Relaxed structures from a DFT study of these cases:
- butanoic acid adsorbed on amorphous Si3N4 with 4.3 NH2 and 4.3 NH per nm²
- the reaction nPrCOOH → C4H7O2* + H* (by O-H scission, opening one of the surface's Si-N bonds; nPrCOOH = butanoic acid) on amorphous Si3N4 with 4.3 NH2 and 4.3 NH per nm²
- the reaction NH2* + nPrCOOH → C4H7O2* + NH3 (nPrCOOH = butanoic acid) on amorphous Si3N4 with 4.3 NH2 and 4.3 NH per nm²

They can include metastable forms and reference structures, such as a clean host or a free molecule. Learned potentials proposed many of the starting structures, and made any amorphous part.

A slab (C4H36N46O2Si31), relaxed in r2SCAN+rVV10 with the first 39 atoms held:
119
Lattice="10.7284 0 0 0.5929 10.8538 0 0 0 30" pbc="T T F"
H 2.188 4.547 6
H 5.754 2.33 6.18
H 10.494 4.26 6.169
H 3.997 7.335 6.398
H 6.981 8.052 6.418
H 3.483 2.948 6.589
H 6.258 10.457 6.727
H 5.228 4.858 6.786
Si 1.007 4.578 6.898
H 1.956 8.568 7.009
H 10.335 1.802 7.178
N 3.734 6.919 7.282
Si 5.192 1.868 7.478
N 3.711 2.662 7.536
N 8.811 6.255 7.483
H 2.967 10.382 7.474
N 5.474 0.144 7.553
H 8.732 0.884 7.606
H 11.187 8.916 7.608
N 0.959 6.191 7.706
Si 7.428 7.49 7.714
N 8.138 0.096 7.828
Si 4.791 5.75 7.882
Si 2.231 7.385 7.867
N 10.335 8.554 8.019
N 1.193 3.546 8.276
Si 10.277 6.88 8.401
N 3.258 10.443 8.433
Si 10.619 2.415 8.501
N 6.178 6.616 8.522
Si 6.696 0.455 8.708
N 6.376 2.136 8.84
Si 2.89 3.427 8.774
Si 9.291 9.658 8.783
Si 8.696 4.95 8.914
N 7.897 8.588 8.904
N 9.094 3.269 8.985
N 3.942 4.813 9.137
N 2.371 7.853 9.543
Si 2.251 0.794 9.614
N 0.532 1.143 9.567
Si 3.474 9.263 9.638
Si 7.494 3.033 9.845
N 9.797 5.959 9.786
N 7.275 4.751 9.897
N 3.075 2.256 9.989
N 4.974 8.641 9.992
Si 6.622 8.932 10.008
Si 6.409 6.204 10.22
N 7.098 10.533 10.339
N 9.649 10.514 10.305
Si 3.928 5.074 10.825
N 3.387 10.559 10.816
Si 10.514 0.28 10.903
Si 2.007 7.066 11.101
N 4.999 6.273 11.229
N 6.935 7.647 11.154
N 2.317 5.341 11.297
N 7.777 2.473 11.467
Si 10.054 5.753 11.451
Si 8.425 10.3 11.489
Si 3.641 2.432 11.615
N 4.638 3.767 11.601
Si 4.789 7.947 11.632
N 0.409 7.06 11.698
N 0.948 9.704 11.651
N 10.528 4.12 11.841
N 3.075 8.011 12.144
N 4.714 1.239 12.226
N 10.444 1.361 12.277
Si 9.418 2.79 12.285
N 8.972 8.825 12.316
Si 4.318 10.698 12.286
Si 1.459 4.259 12.399
Si 10.638 8.543 12.373
Si 6.423 1.738 12.522
H 5.088 3.99 12.484
N 8.755 6.051 12.522
N 2.205 2.677 12.562
Si 7.896 7.5 12.571
N 5.217 9.284 12.698
Si 2.136 9.343 12.849
H 6.179 9.583 12.846
N 7.243 0.267 12.857
H 8.494 5.29 13.14
Si 1.238 1.403 13.238
N 2.895 10.821 13.341
H 7.772 0.18 13.72
N 6.199 2.806 13.831
N 8.987 3.229 13.91
N 1.485 5.052 13.942
N 0.865 8.662 13.882
N 6.985 7.425 14.015
H 2.313 5.615 14.095
H 6.944 3.398 14.17
H 1.06 7.754 14.302
H 6.258 8.081 14.252
H 9.802 3.595 14.391
H 8.65 2.456 14.478
H 5.463 2.63 14.495
H 1.36 4.429 14.731
N 0.753 1.85 14.829
H 7.465 7.086 14.835
H 10.63 1.39 15.139
H 6.65 10.424 15.107
H 10.684 9.199 15.156
O 8.83 0.367 15.342
H 1.475 1.699 15.523
H 4.723 0.346 15.95
O 10.072 9.179 15.987
C 9.337 10.259 16.098
C 6.183 10.549 16.085
H 5.808 9.573 16.405
H 6.903 1.258 16.779
C 6.575 0.265 17.098
C 8.397 10.234 17.279
H 8.124 9.197 17.489
H 6.085 0.385 18.068
H 8.992 10.572 18.135

A slab (C4H36N46O2Si31), relaxed in r2SCAN+rVV10 with the first 39 atoms held:
119
Lattice="10.7284 0 0 0.5929 10.8538 0 0 0 30" pbc="T T F"
H 2.188 4.547 6
H 5.754 2.33 6.18
H 10.494 4.26 6.169
H 3.997 7.335 6.398
H 6.981 8.052 6.418
H 3.483 2.948 6.589
H 6.258 10.457 6.727
H 5.228 4.858 6.786
Si 1.007 4.578 6.898
H 1.956 8.568 7.009
H 10.335 1.802 7.178
N 3.734 6.919 7.282
Si 5.192 1.868 7.478
N 3.711 2.662 7.536
N 8.811 6.255 7.483
H 2.967 10.382 7.474
N 5.474 0.144 7.553
H 8.732 0.884 7.606
H 11.187 8.916 7.608
N 0.959 6.191 7.706
Si 7.428 7.49 7.714
N 8.138 0.096 7.828
Si 4.791 5.75 7.882
Si 2.231 7.385 7.867
N 10.335 8.554 8.019
N 1.193 3.546 8.276
Si 10.277 6.88 8.401
N 3.258 10.443 8.433
Si 10.619 2.415 8.501
N 6.178 6.616 8.522
Si 6.696 0.455 8.708
N 6.376 2.136 8.84
Si 2.89 3.427 8.774
Si 9.291 9.658 8.783
Si 8.696 4.95 8.914
N 7.897 8.588 8.904
N 9.094 3.269 8.985
N 3.942 4.813 9.137
N 2.371 7.853 9.543
Si 2.258 0.794 9.616
N 0.536 1.139 9.567
Si 3.484 9.262 9.629
Si 7.497 3.029 9.84
N 9.805 5.958 9.789
N 7.275 4.741 9.894
N 3.079 2.258 9.992
N 4.978 8.629 10.002
Si 6.638 8.915 10.04
Si 6.422 6.201 10.216
N 7.102 10.529 10.344
N 9.644 10.516 10.321
Si 3.922 5.101 10.82
N 3.417 10.558 10.808
Si 10.525 0.265 10.906
Si 1.958 7.076 11.1
N 7.04 7.587 11.096
N 5.009 6.29 11.244
N 2.292 5.35 11.256
N 7.79 2.458 11.459
Si 10.029 5.747 11.454
Si 8.421 10.329 11.514
Si 3.664 2.451 11.611
N 4.639 3.798 11.594
Si 4.693 7.947 11.618
N 0.956 9.675 11.617
N 10.52 4.115 11.845
N 11.107 7.051 11.768
N 3.027 7.994 12.145
N 4.739 1.265 12.226
N 10.491 1.354 12.282
Si 9.428 2.761 12.288
Si 4.37 10.707 12.262
Si 1.462 4.253 12.351
Si 10.628 8.573 12.435
N 8.949 8.854 12.386
Si 6.446 1.768 12.539
H 5.077 4.026 12.482
N 8.732 6.028 12.531
N 2.232 2.71 12.563
Si 7.899 7.502 12.553
N 5.258 9.28 12.585
Si 2.138 9.37 12.845
N 7.383 0.385 12.898
Si 1.285 1.418 13.236
H 8.549 5.305 13.218
N 2.936 10.836 13.316
H 5.742 9.124 13.463
H 7.85 10.67 13.723
N 6.171 2.854 13.825
N 8.994 3.169 13.925
N 1.615 5.019 13.928
N 0.856 8.814 13.884
H 1.127 5.907 13.988
N 6.972 7.597 14.018
H 6.217 6.93 14.142
H 6.902 3.428 14.213
H 3.163 5.315 14.341
H 8.534 2.396 14.397
H 5.372 2.721 14.426
H 9.854 3.326 14.445
H 1.327 4.419 14.696
O 4.095 5.541 14.739
H 0.962 8.168 14.652
N 0.865 1.95 14.826
H 7.522 7.623 14.868
H 0.256 1.327 15.343
H 1.69 2.135 15.391
C 4.349 4.696 15.729
H 6.426 5.123 15.818
O 3.662 3.722 15.985
C 5.58 5.091 16.516
H 5.739 2.266 16.731
H 7.372 2.945 16.743
H 5.426 6.128 16.83
C 6.454 2.835 17.326
C 5.889 4.197 17.709
H 6.692 2.247 18.215
H 4.975 4.064 18.293
H 6.603 4.718 18.352

A slab (C4H36N46O2Si31), relaxed in r2SCAN+rVV10 with the first 39 atoms held:
119
Lattice="10.7284 0 0 0.5929 10.8538 0 0 0 30" pbc="T T F"
H 2.188 4.547 6
H 5.754 2.33 6.18
H 10.494 4.26 6.169
H 3.997 7.335 6.398
H 6.981 8.052 6.418
H 3.483 2.948 6.589
H 6.258 10.457 6.727
H 5.228 4.858 6.786
Si 1.007 4.578 6.898
H 1.956 8.568 7.009
H 10.335 1.802 7.178
N 3.734 6.919 7.282
Si 5.192 1.868 7.478
N 3.711 2.662 7.536
N 8.811 6.255 7.483
H 2.967 10.382 7.474
N 5.474 0.144 7.553
H 8.732 0.884 7.606
H 11.187 8.916 7.608
N 0.959 6.191 7.706
Si 7.428 7.49 7.714
N 8.138 0.096 7.828
Si 4.791 5.75 7.882
Si 2.231 7.385 7.867
N 10.335 8.554 8.019
N 1.193 3.546 8.276
Si 10.277 6.88 8.401
N 3.258 10.443 8.433
Si 10.619 2.415 8.501
N 6.178 6.616 8.522
Si 6.696 0.455 8.708
N 6.376 2.136 8.84
Si 2.89 3.427 8.774
Si 9.291 9.658 8.783
Si 8.696 4.95 8.914
N 7.897 8.588 8.904
N 9.094 3.269 8.985
N 3.942 4.813 9.137
N 2.371 7.853 9.543
Si 2.259 0.795 9.616
N 0.537 1.14 9.566
Si 3.484 9.262 9.629
Si 7.496 3.029 9.84
N 9.803 5.96 9.79
N 7.276 4.742 9.896
N 3.08 2.259 9.993
N 4.977 8.629 10
Si 6.637 8.916 10.039
Si 6.422 6.201 10.216
N 7.103 10.529 10.343
N 9.646 10.518 10.318
Si 3.923 5.099 10.821
N 3.418 10.558 10.807
Si 10.526 0.266 10.906
Si 1.96 7.075 11.1
N 7.037 7.588 11.097
N 5.009 6.29 11.244
N 2.293 5.349 11.259
N 7.789 2.457 11.461
Si 10.029 5.749 11.454
Si 8.424 10.328 11.511
Si 3.664 2.452 11.612
N 4.641 3.797 11.595
Si 4.694 7.947 11.617
N 0.958 9.677 11.616
N 10.518 4.115 11.842
N 11.109 7.051 11.768
N 3.028 7.995 12.143
N 4.74 1.264 12.225
N 10.491 1.355 12.282
Si 9.428 2.761 12.288
Si 4.37 10.708 12.261
Si 1.459 4.255 12.354
Si 10.631 8.573 12.432
N 8.953 8.853 12.378
Si 6.446 1.762 12.539
H 5.079 4.025 12.484
N 8.736 6.033 12.537
N 2.232 2.713 12.565
Si 7.901 7.506 12.552
N 5.256 9.281 12.586
Si 2.139 9.371 12.844
N 7.384 0.379 12.895
Si 1.285 1.419 13.236
H 8.538 5.302 13.211
N 2.937 10.839 13.315
H 5.755 9.135 13.457
H 7.853 10.663 13.72
N 6.173 2.835 13.835
N 8.996 3.172 13.926
N 1.589 5.022 13.934
N 0.857 8.815 13.883
H 1.058 5.885 13.997
N 6.978 7.618 14.017
H 6.189 6.989 14.134
H 6.906 3.405 14.224
H 8.546 2.397 14.404
H 5.373 2.699 14.434
H 9.857 3.34 14.441
H 3.117 5.388 14.361
H 0.968 8.161 14.644
H 1.321 4.403 14.694
O 4.056 5.621 14.736
N 0.865 1.948 14.828
H 7.528 7.604 14.867
H 0.248 1.326 15.337
H 1.693 2.113 15.394
H 6.46 5.205 15.496
C 4.408 4.691 15.613
O 3.751 3.693 15.849
C 5.725 5.003 16.285
H 6.255 2.965 16.682
H 5.605 5.955 16.815
H 8.336 4.349 16.958
C 6.228 3.917 17.219
C 7.609 4.245 17.769
H 5.512 3.78 18.032
H 7.601 5.184 18.328
H 7.969 3.464 18.439

A slab (C4H36N46O2Si31), relaxed in r2SCAN+rVV10 with the first 39 atoms held:
119
Lattice="10.7284 0 0 0.5929 10.8538 0 0 0 30" pbc="T T F"
H 2.188 4.547 6
H 5.754 2.33 6.18
H 10.494 4.26 6.169
H 3.997 7.335 6.398
H 6.981 8.052 6.418
H 3.483 2.948 6.589
H 6.258 10.457 6.727
H 5.228 4.858 6.786
Si 1.007 4.578 6.898
H 1.956 8.568 7.009
H 10.335 1.802 7.178
N 3.734 6.919 7.282
Si 5.192 1.868 7.478
N 3.711 2.662 7.536
N 8.811 6.255 7.483
H 2.967 10.382 7.474
N 5.474 0.144 7.553
H 8.732 0.884 7.606
H 11.187 8.916 7.608
N 0.959 6.191 7.706
Si 7.428 7.49 7.714
N 8.138 0.096 7.828
Si 4.791 5.75 7.882
Si 2.231 7.385 7.867
N 10.335 8.554 8.019
N 1.193 3.546 8.276
Si 10.277 6.88 8.401
N 3.258 10.443 8.433
Si 10.619 2.415 8.501
N 6.178 6.616 8.522
Si 6.696 0.455 8.708
N 6.376 2.136 8.84
Si 2.89 3.427 8.774
Si 9.291 9.658 8.783
Si 8.696 4.95 8.914
N 7.897 8.588 8.904
N 9.094 3.269 8.985
N 3.942 4.813 9.137
N 2.371 7.853 9.543
Si 2.266 0.795 9.618
N 0.544 1.141 9.563
Si 3.488 9.26 9.63
Si 7.494 3.031 9.839
N 9.8 5.965 9.782
N 7.276 4.744 9.894
N 3.078 2.267 10.004
N 4.982 8.626 9.996
Si 6.638 8.919 10.04
Si 6.423 6.203 10.216
N 7.105 10.532 10.343
N 9.648 10.528 10.311
Si 3.924 5.093 10.822
N 3.429 10.56 10.808
Si 10.528 0.269 10.897
Si 1.971 7.072 11.106
N 7.028 7.594 11.109
N 5.009 6.285 11.233
N 2.303 5.344 11.292
Si 10.033 5.748 11.438
N 7.782 2.463 11.46
Si 8.429 10.338 11.507
Si 3.661 2.451 11.627
N 4.645 3.797 11.617
Si 4.713 7.941 11.619
N 0.968 9.686 11.614
N 10.517 4.105 11.789
N 0.387 7.047 11.758
N 3.041 7.998 12.139
N 4.739 1.267 12.241
N 10.484 1.363 12.268
Si 9.421 2.772 12.269
Si 4.378 10.704 12.265
Si 1.438 4.245 12.354
Si 10.646 8.573 12.421
N 8.973 8.863 12.356
H 5.003 4.096 12.518
N 8.744 6.031 12.521
Si 7.928 7.515 12.548
Si 6.445 1.776 12.554
N 2.231 2.711 12.596
N 5.253 9.276 12.596
Si 2.146 9.365 12.843
N 7.378 0.384 12.89
Si 1.269 1.399 13.227
H 8.558 5.302 13.203
N 2.941 10.837 13.316
H 5.865 9.137 13.395
H 7.896 10.695 13.738
N 6.21 2.79 13.914
N 8.995 3.238 13.885
N 0.868 8.792 13.876
N 1.374 4.932 13.983
N 7.062 7.672 14.033
H 6.758 3.62 14.081
H 0.591 5.575 14.081
H 5.28 2.88 14.29
H 6.41 6.924 14.273
H 8.402 2.591 14.392
H 9.831 3.378 14.442
H 1.221 4.173 14.646
H 1.021 8.076 14.573
H 2.452 5.844 14.742
O 4.833 5.752 14.681
N 0.781 1.833 14.835
H 7.662 7.856 14.827
H 10.705 1.308 15.161
H 4.554 9.045 15.189
O 2.862 6.485 15.449
H 1.525 1.694 15.509
C 4.176 6.442 15.451
C 4.51 8.834 16.261
H 2.344 8.767 16.4
H 5.866 7.143 16.5
C 4.794 7.337 16.497
H 3.034 10.373 16.593
H 5.325 9.404 16.717
C 3.182 9.317 16.825
H 4.398 7.043 17.474
H 3.151 9.195 17.911

A slab (C4H36N46O2Si31), relaxed in r2SCAN+rVV10 with the first 39 atoms held:
119
Lattice="10.7284 0 0 0.5929 10.8538 0 0 0 30" pbc="T T F"
H 2.188 4.547 6
H 5.754 2.33 6.18
H 10.494 4.26 6.169
H 3.997 7.335 6.398
H 6.981 8.052 6.418
H 3.483 2.948 6.589
H 6.258 10.457 6.727
H 5.228 4.858 6.786
Si 1.007 4.578 6.898
H 1.956 8.568 7.009
H 10.335 1.802 7.178
N 3.734 6.919 7.282
Si 5.192 1.868 7.478
N 3.711 2.662 7.536
N 8.811 6.255 7.483
H 2.967 10.382 7.474
N 5.474 0.144 7.553
H 8.732 0.884 7.606
H 11.187 8.916 7.608
N 0.959 6.191 7.706
Si 7.428 7.49 7.714
N 8.138 0.096 7.828
Si 4.791 5.75 7.882
Si 2.231 7.385 7.867
N 10.335 8.554 8.019
N 1.193 3.546 8.276
Si 10.277 6.88 8.401
N 3.258 10.443 8.433
Si 10.619 2.415 8.501
N 6.178 6.616 8.522
Si 6.696 0.455 8.708
N 6.376 2.136 8.84
Si 2.89 3.427 8.774
Si 9.291 9.658 8.783
Si 8.696 4.95 8.914
N 7.897 8.588 8.904
N 9.094 3.269 8.985
N 3.942 4.813 9.137
N 2.371 7.853 9.543
Si 2.26 0.794 9.617
N 0.538 1.139 9.564
Si 3.486 9.261 9.628
Si 7.496 3.029 9.841
N 9.803 5.962 9.788
N 7.274 4.74 9.891
N 3.082 2.257 9.993
N 4.978 8.626 9.997
Si 6.638 8.915 10.039
Si 6.425 6.2 10.217
N 7.099 10.529 10.341
N 9.644 10.522 10.317
Si 3.921 5.096 10.822
N 3.417 10.555 10.812
Si 10.52 0.277 10.902
Si 1.966 7.061 11.098
N 7.035 7.59 11.098
N 5.011 6.284 11.247
N 2.294 5.343 11.266
N 7.789 2.457 11.461
Si 10.033 5.738 11.451
Si 8.419 10.336 11.508
Si 3.66 2.449 11.615
N 4.644 3.79 11.589
Si 4.704 7.945 11.615
N 0.95 9.688 11.623
N 10.529 4.112 11.83
N 0.385 7.048 11.765
N 3.03 7.992 12.14
N 4.739 1.268 12.241
N 10.486 1.358 12.277
Si 9.434 2.775 12.284
Si 4.376 10.707 12.268
Si 1.468 4.261 12.397
Si 10.623 8.566 12.401
N 8.952 8.86 12.372
Si 6.448 1.773 12.547
H 5.088 4.031 12.468
N 8.72 6.019 12.507
N 2.234 2.7 12.57
Si 7.904 7.502 12.557
N 5.255 9.279 12.587
Si 2.153 9.37 12.818
N 7.38 0.385 12.896
Si 1.276 1.417 13.234
H 8.6 5.339 13.25
N 2.934 10.831 13.319
H 5.767 9.092 13.445
H 7.825 10.655 13.707
N 6.194 2.832 13.863
N 9.001 3.186 13.917
N 0.861 8.79 13.889
N 1.594 4.964 13.964
N 6.998 7.619 14.018
H 1.167 5.869 14.097
H 6.901 3.46 14.212
H 6.375 6.852 14.239
H 8.598 2.4 14.418
H 5.322 2.834 14.364
H 9.846 3.434 14.425
H 1.011 8.015 14.523
H 1.358 4.346 14.73
N 0.83 1.897 14.83
H 7.556 7.86 14.835
H 10.821 9.822 14.867
H 0.081 1.346 15.236
O 10.266 10.502 15.425
H 1.617 1.87 15.467
H 6.431 10.192 15.526
O 8.973 8.725 15.832
C 9.172 9.925 15.893
H 7.685 1.005 15.988
C 7.612 0.049 16.516
C 6.764 10.411 16.546
H 5.287 1.53 16.636
H 6.719 9.463 17.086
H 4.204 0.234 17.16
C 5.238 0.581 17.175
H 7.966 0.244 17.536
H 5.513 0.781 18.213

A slab (H28N46Si31), relaxed in r2SCAN+rVV10 with the first 39 atoms held:
105
Lattice="10.7284 0 0 0.5929 10.8538 0 0 0 30" pbc="T T F"
H 2.188 4.547 6
H 5.754 2.33 6.18
H 10.494 4.26 6.169
H 3.997 7.335 6.398
H 6.981 8.052 6.418
H 3.483 2.948 6.589
H 6.258 10.457 6.727
H 5.228 4.858 6.786
Si 1.007 4.578 6.898
H 1.956 8.568 7.009
H 10.335 1.802 7.178
N 3.734 6.919 7.282
Si 5.192 1.868 7.478
N 3.711 2.662 7.536
N 8.811 6.255 7.483
H 2.967 10.382 7.474
N 5.474 0.144 7.553
H 8.732 0.884 7.606
H 11.187 8.916 7.608
N 0.959 6.191 7.706
Si 7.428 7.49 7.714
N 8.138 0.096 7.828
Si 4.791 5.75 7.882
Si 2.231 7.385 7.867
N 10.335 8.554 8.019
N 1.193 3.546 8.276
Si 10.277 6.88 8.401
N 3.258 10.443 8.433
Si 10.619 2.415 8.501
N 6.178 6.616 8.522
Si 6.696 0.455 8.708
N 6.376 2.136 8.84
Si 2.89 3.427 8.774
Si 9.291 9.658 8.783
Si 8.696 4.95 8.914
N 7.897 8.588 8.904
N 9.094 3.269 8.985
N 3.942 4.813 9.137
N 2.371 7.853 9.543
Si 2.254 0.796 9.613
N 0.534 1.144 9.568
Si 3.473 9.263 9.638
Si 7.492 3.032 9.843
N 9.797 5.964 9.787
N 7.274 4.749 9.897
N 3.076 2.261 9.993
N 4.974 8.64 9.991
Si 6.623 8.931 10.008
Si 6.407 6.203 10.219
N 7.101 10.533 10.341
N 9.649 10.518 10.304
Si 3.918 5.082 10.822
N 3.397 10.564 10.811
Si 10.521 0.267 10.902
Si 1.998 7.078 11.109
N 6.938 7.642 11.147
N 4.998 6.273 11.229
N 2.307 5.347 11.29
Si 10.057 5.752 11.45
N 7.772 2.462 11.466
Si 8.433 10.296 11.488
Si 3.64 2.435 11.62
N 4.634 3.775 11.606
Si 4.782 7.947 11.631
N 0.958 9.685 11.624
N 0.407 7.056 11.73
N 10.533 4.11 11.816
N 3.077 8.016 12.146
N 4.718 1.244 12.229
N 10.447 1.354 12.279
Si 9.424 2.789 12.273
N 8.964 8.822 12.316
Si 4.322 10.699 12.281
Si 1.458 4.263 12.398
Si 10.64 8.553 12.408
Si 6.426 1.741 12.527
H 5.053 4.041 12.488
N 8.75 6.039 12.513
N 2.207 2.683 12.574
Si 7.897 7.489 12.562
N 5.222 9.285 12.695
H 6.186 9.577 12.829
N 7.271 0.283 12.858
Si 2.129 9.351 12.857
H 8.526 5.28 13.15
Si 1.242 1.397 13.232
N 2.905 10.83 13.331
H 8.162 10.841 13.774
N 6.222 2.745 13.895
N 8.99 3.274 13.882
N 1.479 5.016 13.95
N 0.846 8.768 13.875
H 2.029 5.857 14.049
N 6.976 7.408 14.002
H 6.806 3.542 14.092
H 6.242 8.056 14.239
H 8.482 2.606 14.447
H 5.333 2.758 14.367
H 9.813 3.567 14.399
H 0.944 8.036 14.564
N 0.762 1.845 14.832
H 1.573 4.414 14.754
H 7.432 7.038 14.821
H 10.659 1.369 15.159
H 1.494 1.687 15.514

A slab (H28N46Si31), relaxed in r2SCAN+rVV10 with the first 39 atoms held:
105
Lattice="10.7284 0 0 0.5929 10.8538 0 0 0 30" pbc="T T F"
H 2.188 4.547 6
H 5.754 2.33 6.18
H 10.494 4.261 6.169
H 3.997 7.335 6.398
H 6.981 8.052 6.417
H 3.483 2.948 6.589
H 6.258 10.457 6.727
H 5.228 4.859 6.786
Si 1.007 4.577 6.898
H 1.956 8.568 7.009
H 10.335 1.802 7.178
N 3.734 6.919 7.282
Si 5.192 1.868 7.478
N 3.711 2.662 7.536
N 8.811 6.255 7.483
H 2.967 10.382 7.474
N 5.474 0.144 7.553
H 8.732 0.884 7.606
H 11.187 8.916 7.608
N 0.959 6.191 7.706
Si 7.428 7.49 7.714
N 8.138 0.096 7.828
Si 4.791 5.75 7.882
Si 2.231 7.385 7.867
N 10.335 8.554 8.019
N 1.193 3.546 8.275
Si 10.277 6.88 8.401
N 3.258 10.443 8.433
Si 10.619 2.415 8.501
N 6.178 6.616 8.522
Si 6.697 0.455 8.707
N 6.376 2.136 8.839
Si 2.889 3.427 8.774
Si 9.291 9.658 8.783
Si 8.696 4.95 8.914
N 7.897 8.588 8.904
N 9.094 3.269 8.985
N 3.942 4.813 9.137
N 2.371 7.853 9.543
Si 2.26 0.795 9.617
N 0.538 1.134 9.559
Si 3.486 9.26 9.628
Si 7.498 3.028 9.837
N 9.799 5.965 9.786
N 7.274 4.739 9.891
N 3.069 2.265 10.005
N 4.979 8.624 9.998
Si 6.639 8.917 10.039
Si 6.424 6.198 10.215
N 7.101 10.531 10.344
N 9.645 10.517 10.316
Si 3.917 5.096 10.823
N 3.428 10.558 10.806
Si 10.525 0.267 10.898
Si 1.963 7.066 11.1
N 7.037 7.588 11.096
N 5.013 6.282 11.247
N 2.292 5.344 11.27
Si 10.038 5.743 11.445
N 7.791 2.458 11.457
Si 8.424 10.338 11.511
Si 3.646 2.45 11.632
N 4.625 3.793 11.603
Si 4.702 7.942 11.613
N 0.965 9.681 11.613
N 10.529 4.11 11.801
N 11.11 7.053 11.758
N 3.035 7.988 12.145
N 4.741 1.271 12.245
N 10.48 1.356 12.266
Si 9.441 2.778 12.271
Si 4.382 10.704 12.26
Si 1.449 4.259 12.395
Si 10.637 8.574 12.423
N 8.958 8.862 12.376
Si 6.453 1.777 12.538
H 5.097 4.015 12.475
N 8.724 6.018 12.505
Si 7.92 7.505 12.539
N 2.219 2.699 12.607
N 5.267 9.276 12.582
Si 2.146 9.364 12.84
N 7.386 0.39 12.9
Si 1.263 1.386 13.238
H 8.606 5.334 13.243
N 2.952 10.826 13.314
H 5.763 9.117 13.453
H 7.842 10.666 13.717
N 6.21 2.888 13.818
N 9.042 3.228 13.904
N 0.861 8.808 13.876
N 1.419 4.969 13.968
H 1.538 5.969 14.032
N 7.033 7.628 14.032
H 6.976 3.439 14.177
H 6.383 6.875 14.231
H 9.878 3.572 14.372
H 8.678 2.465 14.464
H 5.45 2.745 14.463
H 0.952 8.139 14.625
H 1.911 4.489 14.705
H 7.626 7.756 14.843
N 0.761 1.738 14.851
H 10.654 1.238 15.126
H 1.479 1.534 15.536

A slab (C4H33N45O2Si31), relaxed in r2SCAN+rVV10 with the first 39 atoms held:
115
Lattice="10.7284 0 0 0.5929 10.8538 0 0 0 30" pbc="T T F"
H 2.188 4.547 6
H 5.754 2.33 6.18
H 10.494 4.261 6.169
H 3.997 7.335 6.398
H 6.981 8.052 6.417
H 3.483 2.948 6.589
H 6.258 10.457 6.727
H 5.228 4.859 6.786
Si 1.007 4.577 6.898
H 1.956 8.568 7.009
H 10.335 1.802 7.178
N 3.734 6.919 7.282
Si 5.192 1.868 7.478
N 3.711 2.662 7.536
N 8.811 6.255 7.483
H 2.967 10.382 7.474
N 5.474 0.144 7.553
H 8.732 0.884 7.606
H 11.187 8.916 7.608
N 0.959 6.191 7.706
Si 7.428 7.49 7.714
N 8.138 0.096 7.828
Si 4.791 5.75 7.882
Si 2.231 7.385 7.867
N 10.335 8.554 8.019
N 1.193 3.546 8.275
Si 10.277 6.88 8.401
N 3.258 10.443 8.433
Si 10.619 2.415 8.501
N 6.178 6.616 8.522
Si 6.697 0.455 8.707
N 6.376 2.136 8.839
Si 2.889 3.427 8.774
Si 9.291 9.658 8.783
Si 8.696 4.95 8.914
N 7.897 8.588 8.904
N 9.094 3.269 8.985
N 3.942 4.813 9.137
N 2.371 7.853 9.543
Si 2.26 0.797 9.616
N 0.538 1.145 9.568
Si 3.475 9.262 9.636
Si 7.492 3.031 9.846
N 9.797 5.968 9.789
N 7.274 4.747 9.896
N 3.082 2.264 9.998
N 4.975 8.636 9.994
Si 6.624 8.926 10.014
Si 6.405 6.197 10.215
N 7.099 10.53 10.34
N 9.647 10.525 10.304
Si 3.915 5.087 10.823
N 3.403 10.56 10.811
Si 10.52 0.273 10.902
Si 1.988 7.071 11.103
N 6.976 7.617 11.127
N 4.992 6.286 11.22
N 2.297 5.344 11.27
Si 10.059 5.74 11.448
N 7.769 2.468 11.471
Si 8.427 10.313 11.488
Si 3.648 2.442 11.628
N 4.632 3.792 11.633
Si 4.742 7.948 11.63
N 0.961 9.687 11.616
N 10.539 4.107 11.812
N 0.404 7.048 11.755
N 3.055 8.018 12.133
N 4.725 1.243 12.218
N 10.448 1.356 12.281
Si 9.42 2.793 12.282
N 8.978 8.838 12.317
Si 4.339 10.698 12.275
Si 1.469 4.259 12.397
Si 10.651 8.563 12.411
Si 6.429 1.747 12.539
H 4.99 4.099 12.531
N 8.752 6.027 12.521
Si 7.954 7.495 12.501
N 2.212 2.685 12.577
N 5.204 9.265 12.686
Si 2.137 9.365 12.849
N 7.265 0.282 12.862
H 6.143 9.471 12.998
Si 1.245 1.402 13.232
H 8.523 5.271 13.164
N 2.915 10.838 13.326
H 7.614 0.025 13.772
N 6.235 2.705 13.944
N 8.983 3.294 13.873
N 0.85 8.8 13.875
H 6.602 3.644 14.016
N 1.613 4.972 13.953
O 7.189 7.699 13.991
H 1.315 5.93 14.07
O 6.197 5.699 14.201
H 5.318 2.663 14.366
H 8.314 2.749 14.403
H 9.802 3.472 14.443
H 0.951 8.13 14.623
H 1.364 4.402 14.748
C 6.512 6.766 14.679
H 3.796 7.553 14.714
N 0.754 1.846 14.83
H 10.661 1.353 15.158
H 1.489 1.722 15.516
H 5.574 9.179 15.502
C 3.811 7.962 15.727
H 3.143 8.826 15.749
C 6.212 7.203 16.085
C 5.216 8.37 16.144
H 3.409 7.197 16.397
H 7.159 7.509 16.539
H 5.823 6.339 16.626
H 5.206 8.754 17.167
